Relaxed crystal structures

Sr4Zr3TiO12 (P4/mmm), relaxed in HSE06:
{"group": "P4/mmm", "cell": {"a": 4.091, "c": 16.27}, "sites": [["Sr", "2g", 0, 0, 0.1283], ["Sr", "2g", 0, 0, 0.3853], ["Zr", "1c", 0.5, 0.5, 0], ["Zr", "2h", 0.5, 0.5, 0.255], ["Ti", "1d", 0.5, 0.5, 0.5], ["O", "2e", 0, 0.5, 0.5], ["O", "2f", 0, 0.5, 0], ["O", "2h", 0.5, 0.5, 0.1278], ["O", "2h", 0.5, 0.5, 0.384], ["O", "4i", 0, 0.5, 0.2551]]}

Ba4Hf3TiO12 (P4/mmm), relaxed in HSE06:
{"group": "P4/mmm", "cell": {"a": 4.139, "c": 16.45}, "sites": [["Ba", "2g", 0, 0, 0.1277], ["Ba", "2g", 0, 0, 0.3829], ["Hf", "1c", 0.5, 0.5, 0], ["Hf", "2h", 0.5, 0.5, 0.2544], ["Ti", "1d", 0.5, 0.5, 0.5], ["O", "2e", 0, 0.5, 0.5], ["O", "2f", 0, 0.5, 0], ["O", "2h", 0.5, 0.5, 0.1275], ["O", "2h", 0.5, 0.5, 0.3833], ["O", "4i", 0, 0.5, 0.2543]]}

Ra4Zr3TiO12 (P4/mmm), relaxed in HSE06:
{"group": "P4/mmm", "cell": {"a": 4.192, "c": 16.672}, "sites": [["Ra", "2g", 0, 0, 0.1276], ["Ra", "2g", 0, 0, 0.3827], ["Zr", "1c", 0.5, 0.5, 0], ["Zr", "2h", 0.5, 0.5, 0.2545], ["Ti", "1d", 0.5, 0.5, 0.5], ["O", "2e", 0, 0.5, 0.5], ["O", "2f", 0, 0.5, 0], ["O", "2h", 0.5, 0.5, 0.1276], ["O", "2h", 0.5, 0.5, 0.384], ["O", "4i", 0, 0.5, 0.2541]]}

Ra4Hf3TiO12 (P4/mmm), relaxed in HSE06:
{"group": "P4/mmm", "cell": {"a": 4.18, "c": 16.614}, "sites": [["Ra", "2g", 0, 0, 0.1275], ["Ra", "2g", 0, 0, 0.3821], ["Hf", "1c", 0.5, 0.5, 0], ["Hf", "2h", 0.5, 0.5, 0.2541], ["Ti", "1d", 0.5, 0.5, 0.5], ["O", "2e", 0, 0.5, 0.5], ["O", "2f", 0, 0.5, 0], ["O", "2h", 0.5, 0.5, 0.1274], ["O", "2h", 0.5, 0.5, 0.3833], ["O", "4i", 0, 0.5, 0.2539]]}

Ba4Hf3TiO12 (Amm2), relaxed in HSE06:
{"group": "Amm2", "cell": {"a": 16.407, "b": 5.878, "c": 5.899}, "sites": [["Ba", "4c", 0.1274, 0, 0], ["Ba", "4c", 0.3811, 0, 0.0116], ["Hf", "2a", 0, 0, 0.4994], ["Hf", "4c", 0.2546, 0, 0.501], ["Ti", "2b", 0.5, 0, 0.5365], ["O", "4c", 0.1274, 0, 0.4981], ["O", "4c", 0.3827, 0, 0.4884], ["O", "4d", 0, 0.2499, 0.7491], ["O", "4e", 0.5, 0.2366, 0.7359], ["O", "8f", 0.2542, 0.2497, 0.7493]]}
